Relaxed surfaces of Ta3C8Sc6Br (P63/mmc)

Miller indices refer to the conventional cell with roughly a = 3.3 Å, c = 50.4 Å. A slab's termination, or an adsorbate's site, needn't be the most stable one. Unless it was free, the lattice is the bulk crystal's, which may come from another functional.

A (0001) slab (4 Br, 32 C, 24 Sc and 12 Ta atoms), relaxed in r2SCAN:
72
Lattice="3.2579 0 0 0 5.6429 0 0 0 65.2897" pbc="T T F"
Br 0 0.086 7.562
Sc 1.629 4.745 9.627
Sc 0 1.833 9.696
C 0 3.756 10.682
C 1.629 0.94 10.757
Sc 1.629 2.824 12.161
Sc 0 5.636 12.187
C 0 1.88 13.575
C 1.629 4.697 13.573
Ta 1.629 0.941 14.809
Ta 0 3.756 14.806
C 1.629 2.818 16.023
C 0 5.64 16.023
Sc 0 1.878 17.428
Sc 1.629 4.7 17.426
C 1.629 0.938 18.823
C 0 3.759 18.823
Ta 1.629 2.819 20.046
Ta 0 5.64 20.046
C 0 1.879 21.268
C 1.629 4.7 21.268
Sc 1.629 0.938 22.664
Sc 0 3.76 22.665
C 1.629 2.819 24.068
C 0 5.641 24.068
Ta 0 1.879 25.284
Ta 1.629 4.701 25.284
C 1.629 0.939 26.516
C 0 3.76 26.516
Sc 1.629 2.819 27.918
Sc 0 5.641 27.918
C 0 1.879 29.367
C 1.629 4.701 29.367
Sc 1.629 0.939 30.423
Sc 0 3.76 30.423
Br 1.629 2.82 32.645
Br 0 5.641 32.645
Sc 1.629 0.939 34.867
Sc 0 3.76 34.867
C 0 1.879 35.922
C 1.629 4.701 35.922
Sc 1.629 2.819 37.372
Sc 0 5.641 37.372
C 1.629 0.939 38.773
C 0 3.76 38.773
Ta 0 1.879 40.006
Ta 1.629 4.701 40.006
C 1.629 2.819 41.222
C 0 5.641 41.222
Sc 1.629 0.938 42.625
Sc 0 3.76 42.625
C 0 1.879 44.022
C 1.629 4.7 44.022
Ta 1.629 2.819 45.244
Ta 0 5.641 45.244
C 1.629 0.937 46.466
C 0 3.759 46.466
Sc 0 1.878 47.864
Sc 1.629 4.699 47.862
C 1.629 2.819 49.267
C 0 5.639 49.267
Ta 1.629 0.934 50.484
Ta 0 3.762 50.48
C 0 1.876 51.717
C 1.629 4.701 51.715
Sc 0 0.003 53.129
Sc 1.629 2.814 53.103
C 0 3.762 54.533
C 1.629 0.934 54.608
Sc 1.629 4.655 55.594
Sc 0 1.923 55.662
Br 1.629 2.907 57.728

A (10-16) slab (8 Br, 64 C, 48 Sc and 24 Ta atoms), relaxed in r2SCAN with the first 70 atoms held:
144
Lattice="3.2579 0 0 0 53.1573 0 0 0 28.6081" pbc="T T F"
C 1.629 17.376 11.686
C 0 43.954 11.686
C 1.629 46.908 11.686
Sc 0 32.521 11.814
C 0 38.332 11.782
C 1.629 41.334 11.798
Sc 1.629 24.27 12.018
Ta 0 15.923 12.19
C 1.629 31.221 12.369
C 0 22.645 12.464
Sc 0 5.643 12.705
C 1.629 14.456 12.689
Sc 1.629 2.969 12.799
Sc 0 29.548 12.799
Ta 0 0.173 12.852
Sc 1.629 50.549 12.91
Ta 1.629 21.188 12.967
Sc 1.629 44.983 13.024
Ta 0 47.766 12.967
Sc 0 12.827 13.135
Sc 1.629 39.406 13.135
Ta 0 42.202 13.082
C 1.629 27.919 13.244
Sc 0 36.732 13.228
C 0 19.73 13.469
C 1.629 11.154 13.565
Ta 0 26.452 13.743
Sc 1.629 18.105 13.915
C 1.629 1.041 14.136
Sc 0 9.854 14.12
C 0 4.043 14.152
C 1.629 24.999 14.247
C 1.629 48.625 14.247
C 0 51.578 14.247
Br 1.629 7.449 14.304
Br 0 34.028 14.304
C 0 16.477 14.361
C 1.629 43.056 14.361
C 0 46.009 14.361
Sc 1.629 31.623 14.488
C 1.629 37.433 14.456
C 0 40.435 14.473
Sc 0 23.372 14.693
Ta 1.629 15.024 14.865
C 0 30.322 15.043
C 1.629 21.747 15.139
Sc 1.629 4.744 15.38
C 0 13.557 15.364
Sc 0 2.071 15.474
Sc 1.629 28.649 15.474
Ta 1.629 52.432 15.526
Ta 0 20.289 15.641
Ta 1.629 46.868 15.641
Sc 0 49.651 15.584
Sc 0 44.084 15.698
Sc 1.629 11.929 15.809
Sc 0 38.507 15.809
Ta 1.629 41.303 15.756
C 0 27.021 15.919
Sc 1.629 35.834 15.903
C 1.629 18.831 16.144
C 0 10.256 16.239
Ta 1.629 25.554 16.418
Sc 0 17.206 16.59
C 0 0.143 16.81
C 1.629 3.145 16.827
Sc 1.629 8.955 16.794
C 0 24.101 16.922
C 0 47.726 16.922
C 1.629 50.68 16.922
Sc 0 30.95 7.517
C 1.629 29.593 7.974
Br 0 36.014 8.535
Ta 0 28.147 8.686
C 0 5.587 8.848
C 1.629 26.743 8.968
Sc 1.629 33.512 8.964
C 0 0.151 9.231
C 0 47.753 9.343
Sc 0 25.079 9.413
C 0 42.207 9.442
C 0 32.203 9.49
Sc 1.629 6.483 9.652
C 1.629 23.459 9.849
Sc 0 3.935 10.212
Sc 1.629 30.433 10.17
Ta 1.629 0.885 10.278
Sc 0 51.466 10.312
Sc 0 45.92 10.432
Ta 1.629 48.495 10.386
Ta 0 22.098 10.476
Sc 1.629 37.546 10.521
Sc 0 40.381 10.512
Ta 1.629 42.94 10.489
C 0 28.819 10.607
C 1.629 20.618 10.836
Br 0 8.43 11.144
C 0 12.046 11.067
Ta 1.629 27.287 11.184
Sc 1.629 10.86 11.251
Sc 0 18.989 11.278
C 1.629 4.93 11.438
C 0 1.953 11.489
Br 1.629 34.928 11.47
C 0 25.864 11.592
C 0 49.55 11.601
C 1.629 52.418 11.555
C 1.629 15.613 17.016
C 1.629 45.084 17.007
Br 0 6.549 17.138
C 1.629 39.524 17.119
C 0 42.216 17.053
C 0 36.547 17.171
Sc 1.629 22.488 17.33
Ta 0 14.19 17.424
Sc 0 30.617 17.357
C 1.629 29.431 17.541
Br 1.629 33.046 17.464
C 0 20.858 17.772
C 1.629 12.657 18.001
Sc 1.629 1.095 18.096
Sc 0 3.931 18.087
Ta 1.629 19.378 18.132
Ta 0 51.694 18.119
Ta 0 46.139 18.222
Sc 1.629 48.714 18.176
Ta 0 40.592 18.33
Sc 1.629 43.168 18.296
Sc 0 11.043 18.439
Sc 1.629 37.541 18.396
C 0 18.018 18.759
Sc 0 34.994 18.956
C 1.629 9.273 19.118
Sc 1.629 16.398 19.195
C 1.629 52.427 19.166
C 1.629 46.881 19.266
C 1.629 41.326 19.377
Sc 0 7.965 19.644
C 0 14.733 19.64
C 1.629 35.889 19.76
Ta 1.629 13.329 19.922
Br 1.629 5.462 20.073
C 0 11.883 20.634
Sc 1.629 10.526 21.091

A (10-15) slab (8 Br, 64 C, 48 Sc and 24 Ta atoms), relaxed in r2SCAN with the first 61 atoms held:
144
Lattice="3.2579 0 0 1.629 52.3272 0 0 0 27.5299" pbc="T T F"
Br 1.629 37.154 11.503
C 3.258 40.563 11.481
Sc 3.258 6.059 11.588
Ta 1.629 3.269 11.783
Sc 3.258 34.761 11.81
C 3.258 14.272 11.934
Sc 3.258 21.232 11.929
C 3.258 28.134 11.908
Sc 3.258 0.495 11.983
Ta 3.258 50.045 12.182
Sc 1.629 26.531 12.436
C 1.629 33.491 12.431
Sc 1.629 47.269 12.382
C 1.629 19.629 12.457
Sc 1.629 13.002 12.555
Ta 3.258 44.494 12.582
Sc 1.629 41.704 12.777
C 1.629 7.201 12.884
Br 3.258 10.61 12.862
Sc 3.258 31.842 12.946
C 3.258 4.202 13.021
Ta 3.258 18.204 13.034
C 3.258 24.931 12.965
Sc 3.258 39.039 13.008
C 1.629 1.59 13.267
C 1.629 50.968 13.418
Ta 1.629 23.501 13.541
C 1.629 30.238 13.474
C 1.629 16.764 13.608
C 3.258 48.362 13.664
C 1.629 45.412 13.815
Ta 3.258 28.799 14.048
Sc 3.258 7.964 14.074
Sc 3.258 15.16 14.136
C 3.258 22.071 14.117
C 3.258 42.801 14.061
Br 3.258 36.393 14.22
C 1.629 39.802 14.198
Sc 1.629 5.298 14.305
Ta 3.258 2.509 14.5
Sc 1.629 34.001 14.527
Sc 1.629 20.471 14.646
C 1.629 27.374 14.625
C 1.629 13.512 14.651
Sc 3.258 52.061 14.7
Ta 1.629 49.285 14.899
C 3.258 32.73 15.148
Sc 3.258 46.508 15.099
C 3.258 18.868 15.174
Sc 3.258 25.771 15.153
Sc 3.258 12.241 15.272
Ta 1.629 43.733 15.299
Sc 3.258 40.944 15.494
C 3.258 6.44 15.601
Br 1.629 9.849 15.579
C 1.629 3.441 15.738
C 1.629 24.171 15.682
Sc 1.629 31.082 15.663
Sc 1.629 38.278 15.725
Ta 1.629 17.443 15.751
C 3.258 0.83 15.984
C 1.629 8.377 7.423
Sc 3.258 33 7.603
Sc 3.258 9.333 8.145
C 1.629 31.666 8.123
C 1.629 3.036 8.167
Br 3.258 38.052 8.422
C 3.258 49.822 8.56
Sc 1.629 6.825 8.895
Ta 3.258 30.251 8.902
Sc 1.629 35.62 8.944
C 3.258 44.326 8.962
Ta 3.258 3.826 9.175
Sc 1.629 1.257 9.345
C 1.629 14.955 9.327
C 1.629 28.868 9.252
C 3.258 34.342 9.523
Br 1.629 11.343 9.596
Ta 1.629 50.604 9.569
Sc 3.258 13.787 9.651
Sc 3.258 48.036 9.739
Sc 3.258 27.213 9.781
C 3.258 20.097 9.919
C 3.258 7.911 10.046
Ta 1.629 45.087 9.976
Sc 3.258 42.529 10.09
C 1.629 4.958 10.327
C 1.629 25.639 10.307
Sc 1.629 32.599 10.279
Sc 1.629 39.696 10.286
C 3.258 2.277 10.537
Ta 1.629 18.933 10.495
C 3.258 51.733 10.726
C 3.258 31.018 10.787
C 1.629 49.056 10.928
C 3.258 17.557 10.956
Ta 3.258 24.29 11.008
C 3.258 46.193 11.141
Sc 1.629 8.74 11.206
Sc 1.629 15.901 11.348
C 1.629 43.502 11.321
Ta 1.629 29.507 11.444
C 1.629 22.891 11.473
C 3.258 29.367 16.118
Ta 3.258 22.794 16.158
C 3.258 50.274 16.156
C 3.258 15.968 16.35
C 1.629 47.593 16.356
C 3.258 44.717 16.546
Ta 1.629 28.01 16.583
Sc 1.629 7.305 16.793
Sc 1.629 14.352 16.829
C 1.629 21.335 16.799
C 1.629 42.031 16.756
Sc 3.258 4.463 16.97
C 3.258 39.056 16.956
Ta 1.629 1.91 17.126
Sc 3.258 19.712 17.285
C 3.258 26.643 17.287
Sc 1.629 51.287 17.349
Sc 3.258 33.142 17.443
Br 1.629 35.57 17.439
Ta 3.258 48.721 17.513
C 3.258 12.638 17.556
C 1.629 31.959 17.687
Sc 1.629 45.737 17.737
Sc 1.629 25.097 17.815
C 1.629 18.126 17.939
Ta 3.258 43.164 17.908
C 3.258 2.696 18.134
Sc 1.629 11.346 18.144
Sc 1.629 40.113 18.127
Ta 3.258 16.661 18.27
C 3.258 23.433 18.35
C 1.629 49.501 18.524
Br 3.258 8.927 18.664
Ta 1.629 22.061 18.695
Sc 3.258 37.598 18.819
C 1.629 43.956 18.914
C 1.629 15.278 19
Sc 3.258 13.884 19.504
C 3.258 20.634 19.478
C 1.629 38.535 19.577
Sc 1.629 19.275 19.899

A (10-12) slab (8 Br, 64 C, 48 Sc and 24 Ta atoms), relaxed in r2SCAN with the first 52 atoms held:
144
Lattice="3.2579 0 0 0 50.7047 0 0 0 26.1156" pbc="T T F"
Sc 0 1.766 11.013
C 0 20.414 11.208
C 1.629 45.766 11.208
Ta 1.629 29.721 11.304
C 0 5.592 11.441
Sc 0 39.346 11.436
C 1.629 15.043 11.553
Ta 0 24.41 11.656
Ta 1.629 49.763 11.656
C 1.629 33.778 11.758
Sc 0 9.475 11.876
C 0 43.229 11.871
Ta 1.629 19.1 12.008
C 1.629 3.054 12.103
C 0 28.407 12.103
Sc 0 47.054 12.299
Sc 0 13.889 12.37
Sc 1.629 6.881 12.532
C 1.629 23.092 12.455
Sc 0 32.233 12.532
C 1.629 40.291 12.488
C 0 0.167 12.726
C 0 17.772 12.805
Sc 1.629 26.909 12.882
Ta 1.629 44.348 12.942
Br 1.629 11.577 13.058
Br 0 36.93 13.058
Ta 0 4.159 13.173
Sc 0 21.597 13.234
C 1.629 30.735 13.311
C 1.629 48.339 13.389
C 0 8.216 13.628
Sc 1.629 16.274 13.584
Sc 0 41.626 13.584
C 0 25.415 13.661
Sc 1.629 34.618 13.745
Sc 1.629 1.452 13.817
C 1.629 20.1 14.012
C 0 45.452 14.012
Ta 0 29.407 14.108
C 1.629 5.278 14.245
Sc 1.629 39.032 14.24
C 0 14.729 14.357
Ta 1.629 24.096 14.46
Ta 0 49.449 14.46
C 0 33.464 14.562
Sc 1.629 9.161 14.68
C 1.629 42.915 14.674
Ta 0 18.786 14.811
C 0 2.74 14.907
C 1.629 28.093 14.907
Sc 1.629 46.74 15.103
Br 0 37.562 6.868
Sc 0 22.066 7.837
Ta 0 4.802 7.906
C 1.629 31.143 7.921
Sc 1.629 35.334 7.979
C 0 8.832 8.098
Sc 1.629 16.935 8.1
Sc 0 42.466 8.129
C 1.629 0.107 8.18
Sc 1.629 2.223 8.242
C 0 25.761 8.257
C 1.629 20.718 8.425
Sc 1.629 39.557 8.466
C 1.629 5.785 8.615
C 0 15.626 8.643
Ta 0 30.078 8.678
C 0 46.113 8.711
Sc 1.629 9.798 8.797
C 0 34.311 8.831
Ta 1.629 24.769 9.009
C 1.629 43.428 9.098
Ta 0 50.002 9.054
C 0 3.337 9.299
Ta 0 19.5 9.411
C 1.629 28.757 9.375
Sc 1.629 14.345 9.451
C 0 40.528 9.452
Sc 1.629 47.248 9.532
Sc 1.629 32.618 9.601
Sc 0 7.31 9.673
C 0 23.297 9.691
C 1.629 0.525 9.82
Br 0 12.078 9.752
C 1.629 18.126 9.975
Sc 0 27.25 10.016
Br 1.629 37.291 10.072
Ta 0 44.701 10.149
Ta 1.629 4.499 10.522
Sc 1.629 21.969 10.501
C 0 31.103 10.497
C 0 48.643 10.606
C 1.629 8.565 10.792
Sc 0 16.627 10.814
C 1.629 25.728 10.847
Sc 1.629 41.962 10.797
Sc 0 34.936 10.896
Sc 1.629 13.57 15.22
Sc 0 6.545 15.318
C 0 22.779 15.268
Sc 1.629 31.879 15.301
C 0 39.941 15.324
C 1.629 50.568 15.509
C 1.629 17.404 15.618
Sc 0 26.538 15.614
Ta 0 44.008 15.593
Ta 1.629 3.806 15.966
Br 0 11.216 16.043
Sc 1.629 21.257 16.1
C 0 30.381 16.141
C 0 47.982 16.296
C 1.629 25.21 16.425
Br 1.629 36.429 16.364
Sc 1.629 41.197 16.442
Sc 0 15.888 16.515
Sc 0 1.258 16.584
C 1.629 7.979 16.664
C 0 19.75 16.741
Ta 1.629 29.006 16.705
Sc 0 34.162 16.665
C 1.629 45.17 16.817
C 0 5.079 17.018
Ta 0 23.738 17.107
Ta 1.629 49.21 17.062
C 1.629 14.196 17.284
Sc 0 38.708 17.318
C 1.629 2.393 17.405
Ta 1.629 18.429 17.437
C 1.629 32.881 17.472
C 0 42.722 17.501
Sc 0 8.949 17.65
C 0 27.789 17.69
C 1.629 22.746 17.858
Sc 0 46.284 17.874
C 0 48.4 17.936
Sc 1.629 6.041 17.987
Sc 0 31.572 18.015
C 1.629 39.674 18.018
Sc 0 13.173 18.136
C 0 17.364 18.195
Ta 1.629 43.704 18.21
Sc 1.629 26.441 18.279
Br 1.629 10.945 19.247
